Relaxed crystal structures

ScHf5N6 (C2/m), relaxed in LDA:
{"group": "C2/m", "cell": {"a": 5.461, "b": 9.457, "c": 5.461, "beta": 109.46}, "sites": [["Sc", "2a", 0, 0, 0], ["Hf", "2d", 0, 0.5, 0.5], ["Hf", "4g", 0, 0.3335, 0], ["Hf", "4h", 0, 0.1647, 0.5], ["N", "4i", 0.2498, 0, 0.7518], ["N", "8j", 0.25, 0.3335, 0.7491]]}

AlHf27N27 (F-43m), no spin, relaxed in r2SCAN:
{"group": "F-43m", "cell": {"a": 13.698}, "sites": [["Al", "4a", 0, 0, 0], ["Hf", "16e", 0.102, 0.102, 0.102], ["Hf", "4d", 0.75, 0.75, 0.75], ["Hf", "16e", 0.4159, 0.4159, 0.4159], ["Hf", "48h", 0.0857, 0.0857, 0.7489], ["Hf", "24g", 0.0838, 0.25, 0.25], ["N", "16e", 0.9219, 0.9219, 0.9219], ["N", "4c", 0.25, 0.25, 0.25], ["N", "16e", 0.5827, 0.5827, 0.5827], ["N", "48h", 0.0814, 0.0814, 0.2561], ["N", "24g", 0.9178, 0.25, 0.25]]}
